Relaxed surfaces of GdIn7Se19S (P21)

Miller indices refer to the conventional cell with roughly a = 12.9 Å, b = 16.2 Å, c = 9.2 Å, beta = 124.6°. A slab's termination, or an adsorbate's site, needn't be the most stable one. Unless it was free, the lattice is the bulk crystal's, which may come from another functional.

A (10-1) slab (4 Gd, 28 In, 4 S and 76 Se atoms, net moment 28 μB), relaxed in r2SCAN+rVV10 with the first 59 atoms held:
112
Lattice="10.7915 0 0 0 16.2106 0 0 0 33.5968" pbc="T T F"
Se 6.366 14.523 12.117
Se 6.085 6.417 12.409
Se 6.084 10.429 12.442
Se 9.941 8.087 12.632
Se 9.742 3.998 12.9
Se 9.847 12.221 12.875
Se 9.851 0.013 12.968
Se 5.468 3.599 13.916
S 5.081 7.693 13.93
Se 5.616 16.012 13.908
Se 5.539 12.065 14.108
In 10.618 6.132 14.24
In 10.739 10.104 14.175
Gd 7.613 8.225 14.277
In 0.081 14.225 14.317
In 10.782 2.067 14.357
In 7.847 4 14.792
In 7.995 12.226 14.814
In 7.978 16.201 14.849
Se 2.349 9.911 14.98
Se 2.5 14.033 15.036
Se 2.403 1.913 15.116
Se 2.221 5.868 15.055
Se 8.632 6.168 16.02
Se 8.857 10.08 16.055
Se 8.977 14.183 16.245
Se 8.853 2.02 16.254
Se 1.704 0.363 16.836
Se 1.533 4.397 16.834
Se 1.615 8.468 16.763
Se 1.786 12.502 16.765
Se 5.258 10.126 17.345
Se 5.133 6.077 17.354
Se 5.254 1.974 17.544
Se 5.479 14.274 17.579
Se 0.916 10.018 18.483
Se 1.098 13.974 18.545
Se 0.97 1.806 18.619
Se 0.819 5.928 18.563
In 6.116 4.121 18.785
In 6.133 8.096 18.75
In 6.263 12.106 18.807
In 3.329 10.173 19.243
Gd 6.497 0.119 19.322
In 3.238 6.12 19.282
In 3.372 1.999 19.424
In 3.493 14.237 19.36
Se 8.572 3.96 19.491
Se 8.495 7.906 19.692
Se 8.643 11.705 19.684
S 9.03 15.798 19.669
Se 4.26 8.118 20.632
Se 4.263 4.116 20.724
Se 4.369 12.103 20.699
Se 4.17 16.193 20.967
Se 8.027 2.324 21.157
Se 8.025 14.523 21.19
Se 7.745 6.417 21.482
Se 7.743 10.429 21.515
Se 10.502 7.995 8.044
Se 10.612 16.043 8.232
Se 3.524 6.017 8.255
Se 3.587 10.089 8.269
Se 3.571 1.909 8.46
Se 3.816 14.195 8.549
Se 10.004 6.088 9.339
Se 10.048 9.941 9.292
Se 10.098 1.735 9.526
Se 10.258 14.116 9.543
In 4.459 4.037 9.686
In 4.446 8.044 9.668
In 4.578 12.03 9.764
In 1.644 10.083 10.144
Gd 4.785 0.06 10.245
In 1.606 5.988 10.157
In 1.7 1.905 10.345
Se 6.91 3.873 10.388
In 1.863 14.129 10.351
Se 6.813 7.893 10.605
Se 6.976 11.686 10.603
S 7.33 15.812 10.584
Se 2.551 8.024 11.521
Se 2.607 4.035 11.641
Se 2.686 11.978 11.669
Se 2.499 16.135 11.924
Se 6.352 2.285 12.099
Se 0.849 8.002 21.681
Se 0.65 3.924 21.953
Se 0.733 12.134 21.966
Se 0.711 16.115 22.03
Se 7.135 3.586 22.991
S 6.768 7.682 23.031
Se 7.283 15.989 22.994
In 1.642 9.994 23.242
Se 7.235 12.01 23.234
In 1.498 6.042 23.315
Gd 9.316 8.182 23.322
In 1.626 1.952 23.406
In 1.732 14.125 23.41
In 9.53 3.951 23.829
In 9.695 12.141 23.923
In 9.648 16.137 23.936
Se 4.072 10.088 23.972
Se 4.011 2.085 24.21
Se 3.866 5.888 24.233
Se 4.141 13.904 24.15
Se 10.273 6.117 25.05
Se 10.563 9.996 25.129
Se 10.507 1.985 25.307
Se 10.629 14.132 25.341
Se 3.683 11.94 25.374
Se 3.456 3.97 25.524

A (100) slab (4 Gd, 28 In, 4 S and 76 Se atoms, net moment 28 μB), relaxed in r2SCAN+rVV10:
112
Lattice="9.2233 0 0 0 16.2106 0 0 0 39.4624" pbc="T T F"
S 7.634 7.694 7.421
Se 6.905 9.715 7.96
Se 7.734 12.997 8.028
Se 6.739 4.247 8.195
Se 6.049 6.444 8.522
Se 6.728 15.064 8.586
Gd 8.12 8.279 10.059
In 8.172 4.074 10.315
In 8.522 12.32 10.35
In 8.272 16.035 10.372
Se 0.463 2.013 10.846
Se 0.527 6.071 10.85
Se 0.703 10.223 10.99
Se 0.798 14.301 11.245
Se 6.814 12.26 12.435
Se 6.711 4.106 12.545
Se 6.66 8.228 12.504
Se 6.753 0.026 12.581
In 8.262 6.18 13.058
In 8.316 10.173 13.122
In 8.293 2.044 13.18
Se 3.48 6.237 13.307
Se 3.504 10.411 13.323
In 8.337 14.219 13.32
Se 3.539 2.178 13.525
Se 3.556 14.417 13.531
Se 1.895 7.762 14.3
Se 1.9 3.692 14.42
Se 1.905 11.859 14.404
Se 1.927 15.859 14.555
Se 0.244 6.316 15.287
Se 0.295 10.332 15.35
Se 0.254 2.24 15.415
In 4.675 10.152 15.544
Se 0.325 14.354 15.547
In 4.631 6.063 15.556
In 4.806 14.228 15.728
In 4.738 1.98 15.759
Se 6.442 0.051 16.237
Se 6.176 8.114 16.22
Se 6.222 4.12 16.343
Se 6.278 12.131 16.345
Se 3.102 6.125 17.786
Se 3.122 10.147 17.752
Se 3.291 14.216 17.91
Se 3.314 2.007 18.012
S 8.953 8.466 18.278
In 4.683 8.117 18.421
In 4.711 4.152 18.546
In 4.706 12.086 18.519
Se 9.185 4.131 18.672
Se 9.041 12.615 18.737
Gd 5.167 16.166 18.78
Se 9.053 0.188 18.867
Se 7.672 5.78 19.536
Se 7.652 9.748 19.544
Se 7.397 1.643 19.919
Se 7.377 13.885 19.927
Se 5.996 8.293 20.595
Se 6.008 4.51 20.725
Gd 0.658 8.061 20.682
Se 5.864 12.237 20.79
In 1.119 3.981 20.944
In 1.114 12.258 20.916
In 1.142 0.012 21.041
S 6.095 0.36 21.185
Se 2.512 10.112 21.451
Se 2.535 6.11 21.552
Se 2.703 2.041 21.71
Se 2.723 14.23 21.676
Se 8.771 4.026 23.118
Se 8.827 12.226 23.12
Se 8.872 0.009 23.243
Se 8.607 8.156 23.226
In 1.019 6.123 23.734
In 1.088 10.085 23.704
In 1.151 2.047 23.919
Se 5.5 6.249 23.915
In 1.194 14.168 23.906
Se 5.572 10.345 24.047
Se 5.53 2.227 24.113
Se 5.581 14.421 24.175
Se 3.899 7.754 24.907
Se 3.926 11.797 25.043
Se 3.92 3.754 25.058
Se 3.93 15.867 25.163
Se 2.269 6.312 25.931
Se 2.286 10.283 25.938
Se 2.322 2.306 26.139
In 6.712 6.114 26.142
Se 2.345 14.342 26.155
In 6.733 2.067 26.34
In 6.755 10.149 26.283
In 6.787 14.286 26.404
Se 8.296 8.132 26.882
Se 8.337 12.211 26.917
Se 8.388 0.123 26.958
Se 8.235 4.154 27.027
Se 5.028 6.196 28.217
Se 5.122 2.118 28.473
Se 5.363 10.118 28.616
Se 5.298 14.177 28.612
In 6.527 4.215 29.113
In 6.777 7.93 29.09
In 6.877 12.179 29.148
Gd 6.929 0.174 29.403
Se 8.321 6.959 30.876
Se 9 14.549 30.941
Se 8.31 12.352 31.267
Se 7.315 4.892 31.435
Se 8.144 1.61 31.502
S 7.415 15.799 32.042
